Relaxed structures: amorphous SiO2/HfO2 with an oxide layer of 75% Ac and 25% Ta

Each slab has the added oxide between SiO2 below and HfO2 above. Learned potentials melted, quenched and relaxed it. DFT then relaxed only its middle, for up to 12 steps.

A slab (Ac6Hf24O110Si24Ta2), relaxed in r2SCAN:
166
Lattice="10.5 0 0 0 10.5 0 0 0 30" pbc="T T F"
O 1.498 8.148 5.208
O 4.139 8.991 5.338
O 9.318 9.075 5.31
O 3.448 6.298 5.628
O 6.758 9.815 5.577
Si 2.994 7.885 5.811
Si 0.307 8.926 5.999
O 0.81 10.486 6.103
Si 8.231 9.89 6.236
Si 5.265 9.789 6.264
O 5.073 0.924 6.438
O 8.931 0.849 6.628
O 4.364 3.748 6.669
O 0.397 2.699 6.88
Si 3.603 5.219 6.889
Si 0.012 1.104 6.991
Si 4.455 2.186 7.275
O 2.082 4.79 7.319
O 2.825 8.132 7.419
O 10.45 8.149 7.418
O 2.952 1.601 7.474
O 5.263 8.869 7.641
O 8.076 9.159 7.669
Si 1.056 3.74 7.989
O 4.382 6.175 7.997
O 8.307 6.559 8.089
Si 9.045 8.014 8.247
Si 4.171 7.804 8.277
O 0.596 0.721 8.489
O 5.297 2.321 8.674
Si 2.056 1.378 8.807
O 6.665 4.502 8.79
O 10.365 4.466 8.796
O 1.784 2.929 9.186
Si 7.534 5.78 9.32
Si 5.976 3.34 9.698
O 9.295 8.382 9.789
O 3.831 7.875 9.857
O 2.938 0.805 10.045
O 6.622 6.811 10.188
O 9.506 2.637 10.312
Si 9.898 4.216 10.332
O 8.608 5.228 10.411
O 6.926 2.444 10.625
O 4.835 4.033 10.6
O 8.537 0.313 10.874
Si 8.934 9.283 11.084
Si 8.348 1.912 11.199
Si 3.679 7.41 11.42
Si 2.904 1.387 11.563
O 0.229 4.589 11.643
O 2.622 3.021 11.664
O 3.318 5.801 11.704
Si 3.804 4.228 11.813
Si 6.656 7.245 11.797
O 7.762 8.492 11.867
O 10.345 9.095 11.915
O 2.45 8.367 12.001
O 5.116 7.714 12.105
O 1.639 0.529 12.193
O 4.169 1.193 12.529
Si 1.322 9.438 12.525
O 8.568 2.327 12.711
O 7.26 6.146 12.766
Ac 9.637 6.443 13.03
O 4.485 3.751 13.224
Ac 0.426 2.733 13.581
Si 4.346 2.203 13.858
O 1.069 9.337 14.1
O 9.842 4.62 14.487
O 5.616 1.716 14.667
O 2.951 2.197 14.731
Ac 7.634 3.2 15.03
O 7.105 9.037 15.014
O 9.555 1.752 15.139
O 1.727 6.815 15.104
O 9.155 7.283 15.273
Ta 1.985 8.546 15.637
O 3.709 9.108 15.557
Si 7.732 7.81 15.83
O 6.76 6.492 16.092
O 1.621 0.31 16.328
Ac 5.682 10.26 16.463
Ta 2.494 1.889 16.72
Ac 10.44 5.608 16.744
Ac 9.626 0.077 16.755
O 1.286 3.273 16.913
O 8.419 4.172 17.023
O 4.37 2.111 17.162
O 0.974 8.351 17.241
O 7.562 1.544 17.276
O 8.017 8.533 17.294
Si 5.807 6.347 17.423
O 4.954 7.741 17.506
O 4.971 4.987 17.574
Hf 8.261 2.949 18.573
O 2.434 1.644 18.707
O 10.01 1.714 18.773
Hf 4.574 3.32 18.843
O 6.77 6.517 18.779
O 9.987 4.317 19.048
O 9.837 7.008 18.972
O 2.754 4.244 19.105
O 2.746 7.049 19.08
O 6.26 9.464 19.134
O 2.862 9.56 19.069
O 9.784 9.557 19.131
O 6.493 3.719 19.251
Hf 1.056 3.048 19.399
Hf 1.073 8.245 19.374
Hf 8.112 8.204 19.359
Hf 4.421 8.262 19.392
O 4.714 1.527 20.064
O 7.955 1.5 20.286
Hf 2.832 0.464 20.491
Hf 9.782 0.49 20.547
Hf 6.326 0.362 20.609
Hf 6.465 5.392 20.566
Hf 2.859 5.663 20.579
Hf 9.81 5.665 20.609
O 4.736 6.769 20.657
O 1.072 1.609 20.843
O 8.063 6.826 20.846
O 4.597 4.288 20.93
O 1.051 6.813 20.851
O 1.115 9.588 20.974
O 8.088 9.557 21.034
O 1.105 4.302 21.055
O 8.184 4.314 21.064
O 4.527 9.627 21.067
O 2.84 0.214 22.683
O 6.36 0.216 22.688
O 9.856 0.221 22.688
O 2.857 5.466 22.686
O 6.338 5.469 22.688
O 9.857 5.47 22.683
O 2.85 2.937 22.869
O 6.345 2.943 22.875
O 9.851 2.947 22.886
O 2.854 8.19 22.877
O 6.357 8.193 22.885
O 9.856 8.193 22.875
Hf 1.103 4.061 23.167
Hf 4.596 4.063 23.171
Hf 8.098 4.058 23.168
Hf 1.104 9.311 23.169
Hf 4.603 9.304 23.167
Hf 8.107 9.312 23.174
Hf 2.848 1.474 24.264
Hf 6.348 1.477 24.266
Hf 9.852 1.475 24.272
Hf 2.853 6.723 24.27
Hf 6.352 6.722 24.272
Hf 9.855 6.727 24.266
O 1.099 0.183 24.644
O 4.598 0.182 24.63
O 8.105 0.184 24.646
O 1.105 5.433 24.638
O 4.598 5.431 24.649
O 8.101 5.433 24.634
O 1.105 2.625 24.695
O 4.595 2.623 24.695
O 8.094 2.624 24.694
O 1.103 7.875 24.696
O 4.602 7.873 24.697
O 8.108 7.873 24.698

A slab (Ac6Hf24O110Si24Ta2), relaxed in r2SCAN:
166
Lattice="10.5 0 0 0 10.5 0 0 0 30" pbc="T T F"
O 9.98 6.447 5.31
O 8.835 9.25 5.331
O 8.344 1.584 5.737
O 1.002 4.284 5.656
Si 9.176 7.733 5.949
O 4.013 0.08 6.112
O 3.7 4.014 6.074
O 8.813 4.104 6.052
O 7.734 7.048 6.141
O 5.351 8.254 6.104
O 2.123 1.965 6.177
Si 10.143 5.045 6.15
Si 8.335 0.041 6.26
O 6.27 3.27 6.322
Si 2.203 3.553 6.482
O 1.362 9.98 6.536
Si 7.845 2.907 6.573
O 6.756 10.362 6.599
O 5.545 5.747 6.692
Si 5.262 9.753 6.728
Si 2.582 0.539 6.764
Si 6.294 7.138 6.822
Si 5.084 4.227 6.89
O 10.095 8.07 7.245
O 9.394 0.018 7.515
Si 0.196 9.522 7.601
O 10.331 5.324 7.753
O 1.98 3.914 8.07
O 7.871 2.614 8.188
O 4.989 9.603 8.315
O 2.798 0.661 8.363
O 6.611 7.559 8.369
O 4.756 4.007 8.459
Si 0.583 4.335 8.799
O 10.26 2.956 8.972
O 0.914 9.46 9.049
Si 2.041 0.008 9.614
Si 8.753 2.578 9.553
Si 4.679 9.274 9.833
O 0.711 5.433 9.948
Ac 8.339 7.002 9.958
Si 4.657 4.141 10.097
O 4.23 7.724 10.055
O 8.097 1.277 10.246
O 3.482 5.225 10.316
O 1.156 1.081 10.392
O 8.488 9.214 10.426
O 3.308 9.965 10.468
O 8.777 3.752 10.75
O 5.928 9.814 10.731
O 5.964 4.819 10.899
O 4.301 2.797 10.974
Si 7.561 10.376 10.956
Si 3.568 6.649 11.061
Si 0.772 5.92 11.502
O 2.083 6.868 11.651
O 9.945 6.684 11.884
Si 0.93 1.198 11.98
Si 9.754 3.649 12.119
O 10.101 2.075 12.244
O 0.683 4.438 12.204
O 7.176 6.866 12.153
Si 6.021 5.768 12.292
O 4.612 6.633 12.308
O 7.406 0.171 12.527
O 2.235 1.936 12.497
Si 3.715 2.543 12.531
O 0.685 10.247 12.584
O 3.686 3.926 13.336
O 8.856 4.065 13.35
O 4.62 1.445 13.368
Ac 5.581 9.247 13.534
O 6.11 5.019 13.721
Ac 7.068 2.418 13.855
Si 0.303 9.654 14.045
O 9.469 8.725 14.091
Ac 9.009 6.33 14.336
O 1.598 8.782 14.428
O 3.394 6.768 14.757
O 6.742 0.274 15.049
O 10.21 0.355 15.013
Hf 4.241 4.976 14.984
O 0.736 6.376 15.114
Si 1.951 7.403 15.286
O 4.063 9.954 15.251
O 2.365 1.93 15.357
O 7.32 8.012 15.447
Hf 8.381 9.841 15.541
Ta 4.044 1.385 15.553
O 5.272 2.924 15.633
O 8.125 2.855 15.95
O 2.89 4.526 16.417
Ac 0.103 2.629 16.484
O 5.49 5.411 16.591
O 8.158 5.47 16.834
O 2.261 8.011 16.765
Hf 6.705 6.989 17.086
Hf 6.843 3.717 17.284
Hf 3.675 9.268 17.26
O 3.926 0.853 17.373
O 5.279 8.298 17.443
O 8.732 10.144 17.359
O 10.345 4.153 18.239
Ta 3.5 4.635 18.2
O 4.898 3.428 18.347
O 10.476 1.551 18.628
O 7.5 2.257 18.596
O 7.74 7.382 18.697
O 0.104 6.998 18.763
Hf 9.152 5.627 18.902
O 3.841 6.289 18.998
Hf 8.614 0.563 19.123
O 7.141 4.742 19.079
O 2.277 3.687 19.182
O 3.405 9.396 19.296
O 6.901 10.111 19.709
Ac 3.907 1.501 19.849
Hf 0.336 2.939 20.087
O 9.426 9.513 20.154
Hf 3.857 7.78 20.331
Hf 0.225 8.034 20.373
Hf 7.478 8.414 20.424
Hf 7.469 3.255 20.455
O 9.302 4.354 20.504
O 9.025 1.85 20.803
O 1.83 1.79 20.904
O 5.851 2.127 20.931
O 9.095 7.028 20.908
O 2.061 7.266 20.925
O 5.737 7.407 20.87
O 0.377 3.158 22.537
O 3.876 3.156 22.541
O 7.38 3.161 22.543
O 0.382 8.407 22.55
O 3.891 8.41 22.548
O 7.386 8.412 22.553
O 0.382 0.633 22.732
O 3.882 0.634 22.738
O 7.382 0.637 22.744
O 0.382 5.886 22.736
O 3.882 5.887 22.735
O 7.382 5.888 22.743
Hf 2.131 1.752 23.022
Hf 5.631 1.752 23.029
Hf 9.133 1.752 23.025
Hf 2.133 7.003 23.03
Hf 5.633 7.004 23.035
Hf 9.133 7.006 23.035
Hf 0.38 4.416 24.12
Hf 3.878 4.417 24.122
Hf 7.38 4.417 24.127
Hf 0.384 9.67 24.128
Hf 3.883 9.668 24.13
Hf 7.383 9.67 24.134
O 2.129 3.127 24.491
O 5.629 3.127 24.496
O 9.131 3.128 24.494
O 2.135 8.378 24.499
O 5.634 8.38 24.504
O 9.134 8.379 24.507
O 2.13 0.32 24.553
O 5.63 0.32 24.558
O 9.137 0.321 24.555
O 2.131 5.566 24.551
O 5.628 5.566 24.558
O 9.133 5.567 24.555

A slab (Ac6Hf24O110Si24Ta2), relaxed in r2SCAN:
166
Lattice="10.5 0 0 0 10.5 0 0 0 30" pbc="T T F"
O 6.786 10.088 5.377
O 1.712 0.873 5.505
O 9.535 0.22 5.582
O 4.285 0.281 5.57
O 4.627 8.132 5.636
O 7.779 2.079 5.936
O 3.583 2.873 5.929
O 4.343 5.45 5.884
O 2.183 6.984 5.952
Si 5.308 9.598 5.988
Si 8.001 0.454 6.115
Si 3.167 1.306 6.138
Si 0.483 0.132 6.317
Si 3.774 6.914 6.348
O 9.868 6.897 6.261
O 8.024 4.979 6.528
O 0.832 9.074 6.59
Si 4.42 4.039 6.712
Si 0.841 7.464 6.74
Si 7.532 3.424 6.86
O 5.934 3.531 6.919
Si 8.569 6.41 7.151
O 7.524 7.674 7.393
O 5.565 9.463 7.585
O 7.997 10.326 7.644
O 3.092 1.121 7.743
O 0.487 0.898 7.764
O 3.866 6.94 7.993
Si 7.041 9.083 8.146
O 8.294 2.97 8.212
O 3.903 4.361 8.226
O 1.005 6.893 8.264
Si 1.804 0.98 8.709
O 9.058 6.115 8.661
Si 3.947 5.738 9.099
O 0.758 4.7 9.204
Si 0.03 6.164 9.367
O 1.654 2.33 9.537
O 5.436 6.183 9.732
O 6.907 8.654 9.659
Si 8.306 2.642 9.829
O 1.81 10.284 9.802
O 8.329 1.056 10.25
Si 0.767 3.468 10.17
O 2.952 5.691 10.367
Si 5.852 7.621 10.361
O 9.724 3.16 10.534
O 7.031 3.408 10.49
O 4.502 8.491 10.623
O 10.34 6.515 10.908
O 10.199 9.919 11.412
Si 1.319 10.197 11.353
O 4.538 4.015 11.491
Si 8.785 0.279 11.628
O 1.741 3.69 11.605
Si 3.155 4.83 11.735
O 6.68 7.391 11.724
O 4.275 0.57 11.834
Si 6.138 3.753 11.822
Si 4.115 9.519 11.818
O 1.467 1.128 12.092
O 2.435 9.186 12.067
O 7.566 9.869 12.179
O 9.058 1.44 12.708
O 6.762 4.971 12.7
Si 1.711 2.472 12.874
O 6.279 2.597 12.934
Si 6.787 8.577 12.857
Ac 9.034 6.149 12.992
O 2.815 5.566 13.076
O 5.17 9 13.075
O 2.904 2.784 13.848
O 0.444 2.876 13.783
Si 9.399 2.349 13.985
O 7.665 7.939 13.991
O 8.67 3.758 14.116
Ac 4.925 1.08 14.262
Ac 2.276 7.956 14.53
O 0.469 9.617 14.537
Ta 6.591 3.97 14.611
O 0.475 5.882 14.566
O 4.806 4.209 14.975
Hf 2 4.664 15.017
O 3.457 10.013 15.243
O 9.274 1.399 15.289
O 6.669 2.454 15.674
O 7.231 5.338 15.754
O 3.045 6.029 15.786
Ta 10.074 10.3 15.944
O 5.999 10.333 16.283
O 8.896 8.92 16.372
O 1.181 4.268 16.831
O 5.266 7.858 16.783
O 2.256 8.418 16.953
Hf 4.114 9.442 17.021
O 0.734 0.484 17.216
Ac 9.244 5.252 17.224
Ac 5.06 5.499 17.173
Hf 7.075 8.875 17.335
Ac 6.526 1.673 18.172
O 7.539 7.018 18.289
O 8.21 3.399 18.449
O 0.439 6.573 18.441
O 4.737 3.342 18.538
O 8.131 10.211 18.492
O 5.533 9.709 18.632
O 3.01 6.413 18.678
O 3.027 10.065 18.742
Hf 1.649 4.76 18.773
Hf 1.621 8.095 18.787
O 2.213 2.763 18.896
Hf 1.396 0.916 19.129
O 10.479 4.316 19.607
O 0.37 9.515 19.558
O 5.526 5.639 19.703
O 10.249 1.501 20
Hf 3.826 2.82 20.223
Hf 7.133 6.73 20.227
O 5.137 1.283 20.282
Hf 9.001 3.188 20.277
Hf 4.392 9.923 20.332
Hf 9.043 10.198 20.262
Hf 3.985 6.58 20.439
O 5.399 8.054 20.619
O 2.86 4.742 20.7
O 2.743 8.277 20.657
O 2.646 1.146 20.809
O 7.904 1.381 20.768
O 7.909 4.913 20.82
O 8.071 8.446 20.802
O 3.943 3.075 22.456
O 9.194 3.071 22.452
O 3.944 6.573 22.455
O 9.193 6.569 22.453
O 3.943 10.072 22.455
O 9.192 10.069 22.453
O 6.666 3.07 22.65
O 1.415 6.572 22.65
O 6.664 6.57 22.648
O 6.664 10.07 22.648
O 1.415 3.071 22.651
O 1.415 10.072 22.651
Hf 2.527 1.322 22.939
Hf 7.777 1.32 22.935
Hf 2.528 4.824 22.939
Hf 7.779 4.82 22.935
Hf 2.529 8.322 22.938
Hf 7.777 8.321 22.936
Hf 5.192 3.071 24.04
Hf 10.44 3.07 24.039
Hf 5.191 6.57 24.039
Hf 10.44 6.57 24.038
Hf 5.192 10.07 24.04
Hf 10.442 10.069 24.04
O 3.894 1.324 24.413
O 9.143 1.323 24.41
O 3.894 4.827 24.415
O 9.144 4.822 24.411
O 3.894 8.323 24.414
O 9.144 8.321 24.411
O 1.086 1.32 24.463
O 6.336 1.32 24.461
O 1.085 4.821 24.461
O 6.336 4.819 24.461
O 1.086 8.321 24.463
O 6.337 8.32 24.459

A slab (Ac6Hf24O110Si24Ta2), relaxed in r2SCAN:
166
Lattice="10.5 0 0 0 10.5 0 0 0 30" pbc="T T F"
O 10.209 9.089 5.423
O 7.659 10.104 5.413
O 9.969 1.146 5.511
O 5.818 1.536 5.528
O 5.078 9.391 5.488
O 4.571 6.675 5.604
O 2.568 8.235 5.623
O 1.618 2.688 5.774
Si 9.177 10.267 5.944
Si 6.171 0 5.989
O 4.926 4.071 5.975
O 2.42 5.132 6.015
Si 4.148 8.184 6.077
Si 1.2 8.951 6.137
O 1.77 10.483 6.149
O 7.561 3.459 6.163
Si 0.911 1.338 6.279
Si 6.017 2.934 6.367
Si 4.015 5.354 6.392
Si 1.333 4.062 6.608
O 10.188 4.301 6.615
Si 8.727 3.839 7.252
O 0.701 8.116 7.441
O 6.209 0.022 7.619
O 9.097 10.41 7.583
O 4.386 8.223 7.7
O 0.667 1.459 7.879
O 5.759 2.565 7.938
O 4.184 5.686 8.001
O 1.819 3.884 8.13
O 8.077 5.046 8.113
O 8.884 2.545 8.225
Si 9.695 1.157 8.469
Si 5.887 1.155 8.729
Si 4.749 7.035 8.761
O 6.361 6.863 8.97
Si 0.97 7.788 8.976
O 1.475 6.255 9.091
O 4.356 0.933 9.313
Si 7.065 5.332 9.415
O 2.095 8.893 9.43
Si 1.809 4.726 9.484
O 6.984 1.194 9.868
O 10.057 1.179 10.027
O 5.732 4.534 9.975
O 0.599 3.926 10.207
O 4.169 7.601 10.193
O 10.361 7.857 10.205
O 3.103 4.698 10.43
O 8.127 4.862 10.635
Si 3.522 1.277 10.674
Si 0.441 2.379 10.726
Si 3.054 8.675 10.745
O 1.949 1.749 10.804
Si 4.535 4.213 11.093
O 4.334 2.571 11.28
O 3.442 10.197 11.312
Si 7.106 1.07 11.481
O 8.38 0.152 11.712
Si 8.553 3.773 11.801
Si 0.348 7.851 11.778
O 2.016 7.881 11.759
O 9.891 2.816 11.904
O 7.365 2.635 12.027
O 5.81 0.415 12.155
O 4.76 5.031 12.448
O 8.048 8.186 12.588
O 10.425 9.175 12.586
O 0.14 6.498 12.697
Si 8.805 9.567 12.842
O 8.7 4.708 13.117
O 4.383 8.166 13.073
Ta 4.717 10.036 13.586
Ac 2.745 6.273 13.729
Ac 6.505 6.828 13.678
Si 9.88 5.576 13.9
O 8.849 10.361 14.223
O 2.998 10.389 14.317
O 5.009 1.286 14.534
O 0.55 4.668 14.547
O 6.138 9.389 14.62
Ac 7.219 2.23 14.781
O 9.068 6.461 14.939
O 6.921 4.593 15.272
O 2.278 7.917 15.312
Ac 0.367 9.884 15.561
O 1.606 1.768 15.665
O 4.05 6.062 15.938
Hf 3.514 1.163 15.956
O 6.877 7.364 15.99
O 9.473 1.848 16.229
O 4.358 3.086 16.259
Hf 0.437 3.28 16.459
Hf 7.864 5.694 16.537
O 6.968 0.877 16.649
O 4.339 9.855 16.596
Hf 6.769 9.289 16.669
Hf 3.449 8.096 16.94
O 8.794 9.358 16.881
O 9.442 4.551 17.012
Ta 4.065 4.634 17.186
O 2.169 4.202 17.42
O 1.785 8.883 17.661
Hf 8.633 1.024 17.895
O 5.884 4.987 17.877
O 2.713 1.248 18.045
O 5.579 8.187 18.098
O 0.267 2.811 18.461
O 3.556 6.476 18.558
O 7.863 6.485 18.584
O 10.289 0.038 18.733
O 7.753 2.661 18.83
O 7.335 10.084 18.78
O 0.143 6.515 18.85
O 4.112 3.518 19.098
Hf 2.141 2.85 19.24
Hf 1.897 10.199 19.242
Hf 5.999 6.565 19.259
Ac 9.251 8.514 19.53
O 3.756 9.545 19.506
Ac 9.383 4.475 19.595
Hf 5.97 3.092 19.721
Hf 1.845 6.559 19.675
Hf 5.621 9.835 19.876
O 1.536 4.666 20.325
O 6.063 1.245 20.398
O 1.692 1.339 20.428
O 6.673 4.816 20.407
O 1.362 8.388 20.37
O 6.627 8.154 20.451
O 5.234 3.014 22.033
O 10.483 3.012 22.029
O 5.237 6.513 22.032
O 10.488 6.515 22.031
O 5.237 10.015 22.033
O 10.486 10.017 22.032
O 2.511 3.014 22.231
O 7.762 3.013 22.228
O 2.515 6.512 22.229
O 7.764 6.513 22.226
O 2.514 10.014 22.229
O 7.763 10.014 22.235
Hf 1.401 1.262 22.514
Hf 6.651 1.263 22.518
Hf 1.401 4.763 22.515
Hf 6.65 4.763 22.515
Hf 1.403 8.263 22.515
Hf 6.652 8.263 22.517
Hf 3.986 3.013 23.62
Hf 9.238 3.012 23.616
Hf 3.989 6.511 23.619
Hf 9.237 6.512 23.616
Hf 3.988 10.013 23.618
Hf 9.241 10.012 23.62
O 0.036 1.264 23.988
O 2.843 1.264 24.042
O 5.284 1.265 23.991
O 8.095 1.265 24.044
O 0.033 4.763 23.986
O 2.842 4.764 24.044
O 5.284 4.762 23.989
O 8.092 4.763 24.039
O 0.035 8.264 23.987
O 2.844 8.264 24.041
O 5.285 8.261 23.989
O 8.094 8.26 24.043

A slab (Ac6Hf24O110Si24Ta2), relaxed in r2SCAN:
166
Lattice="10.5 0 0 0 10.5 0 0 0 30" pbc="T T F"
O 7.376 3.233 5.073
O 6.539 0.26 5.481
Si 7.037 1.801 5.858
O 9.09 5.178 5.973
O 6.461 5.6 6.027
Si 7.638 4.477 6.114
O 8.537 1.467 6.386
O 10.352 9.984 6.442
O 4.227 7.091 6.486
O 6.605 8.215 6.545
O 5.668 2.308 6.598
O 0.634 2.072 6.666
O 10.481 7.232 6.701
Si 6.073 9.755 6.697
O 4.453 9.65 6.834
Si 5.798 6.813 6.856
Si 9.944 0.983 6.972
O 2.06 8.692 6.968
O 3.15 3.108 7.063
O 0.946 4.693 7.074
Si 10.15 5.696 7.098
Si 0.469 8.68 7.218
Si 3.575 8.362 7.304
Si 1.544 3.213 7.404
O 7.687 3.846 7.612
Si 4.573 2.698 7.723
O 6.627 10.364 8.113
O 5.784 6.479 8.463
O 9.738 0.863 8.573
O 5.279 3.87 8.638
O 9.519 5.755 8.591
O 4.537 1.378 8.679
O 0.088 8.867 8.8
O 3.736 7.984 8.893
O 1.504 2.949 8.991
Si 6.876 3.673 8.996
Si 5.978 0.838 9.245
O 6.985 2.113 9.477
Si 9.878 10.108 9.583
Si 4.75 6.937 9.736
Si 8.77 5.636 9.982
O 7.574 4.538 10.142
O 2.432 0.851 10.213
O 8.502 9.54 10.209
O 8.053 7.02 10.319
Si 1.931 2.341 10.406
O 5.806 0.141 10.678
O 3.861 6.07 10.713
O 5.641 7.84 10.786
O 0.21 10.35 10.943
O 9.806 5.226 11.142
O 3.07 3.214 11.203
Si 8.54 8.268 11.207
O 0.529 2.443 11.267
Ac 2.619 9.456 11.482
O 9.976 7.757 11.819
Si 0.188 1.076 12.078
Si 5.547 0.299 12.274
O 4.14 1.082 12.434
Si 10.114 6.214 12.422
Si 5.962 7.991 12.387
O 7.522 8.578 12.442
Si 3.988 2.721 12.459
O 5.41 3.443 12.548
O 9.195 1.184 12.621
O 5.051 9.315 12.766
O 1.403 0.721 13.046
Ac 8.013 3.419 12.986
O 0.962 5.727 13.117
O 6.672 0.926 13.179
Ac 3.445 5.667 13.358
O 5.665 6.811 13.389
O 1.953 8.301 13.42
O 8.993 5.88 13.531
O 3.2 3.095 13.831
Hf 8.298 10.479 14.203
O 10.098 9.622 14.308
O 10.053 3.587 14.584
Si 0.905 8.695 14.605
O 7.142 4.071 15.068
Ta 10.471 5.441 15.101
O 8.265 1.599 15.207
Ac 1.507 1.919 15.289
O 0.34 7.331 15.259
O 7.14 9.337 15.317
O 4.392 5.141 15.549
Ac 5.261 2.545 15.63
O 1.803 9.578 15.671
O 1.642 4.887 15.773
Ac 6.529 6.247 16.148
Hf 8.587 3.257 16.439
O 9.088 5.34 16.36
O 3.605 0.713 16.502
O 5.168 9.011 16.916
Ta 3.261 9.26 16.941
Si 6.843 9.293 16.927
O 10.329 2.179 16.998
O 2.987 7.389 16.97
O 3.411 3.122 17.235
Hf 3.167 5.26 17.248
O 6.849 2.767 17.389
O 7.494 7.952 17.459
O 7.282 0.111 17.653
O 4.992 5.444 18.288
O 8.966 3.852 18.506
O 2.444 10.006 18.496
Hf 3.432 1.614 18.651
O 1.827 4.939 18.732
O 5.132 0.605 18.955
Hf 10.273 2.358 18.982
Hf 7.058 1.536 19.132
O 1.669 2.056 19.506
O 8.96 1.145 19.631
O 3.942 3.161 19.933
O 6.861 3.431 20.085
Hf 5.243 4.78 20.18
Hf 8.59 4.63 20.347
O 6.999 8.618 20.287
Hf 2.07 4.045 20.398
O 3.726 8.359 20.356
O 0.064 9.121 20.386
Hf 2.111 9.393 20.438
Hf 5.327 9.661 20.439
O 10.431 3.666 20.601
O 9.651 6.376 20.604
Hf 8.854 8.233 20.75
O 3.334 0.432 20.868
O 6.664 0.676 20.947
O 3.428 5.522 20.913
O 6.924 5.846 20.862
O 1.635 4.577 22.496
O 5.13 4.578 22.494
O 8.632 4.583 22.49
O 1.63 9.829 22.492
O 5.138 9.83 22.491
O 8.629 9.831 22.493
O 1.631 1.853 22.692
O 5.135 1.854 22.686
O 8.633 1.859 22.677
O 1.635 7.103 22.688
O 5.133 7.105 22.684
O 8.632 7.106 22.685
Hf 3.382 0.741 22.975
Hf 6.885 0.738 22.975
Hf 10.38 0.741 22.976
Hf 3.383 5.989 22.98
Hf 6.881 5.99 22.975
Hf 10.382 5.992 22.975
Hf 1.632 3.326 24.08
Hf 5.134 3.323 24.077
Hf 8.632 3.325 24.072
Hf 1.633 8.575 24.076
Hf 5.134 8.575 24.075
Hf 8.631 8.575 24.076
O 6.881 4.615 24.445
O 10.381 4.618 24.447
O 3.383 9.868 24.444
O 10.377 9.868 24.448
O 3.384 2.176 24.503
O 6.887 2.174 24.5
O 10.378 2.177 24.503
O 3.382 4.617 24.454
O 3.384 7.427 24.503
O 6.881 7.424 24.502
O 10.382 7.427 24.501
O 6.882 9.867 24.451
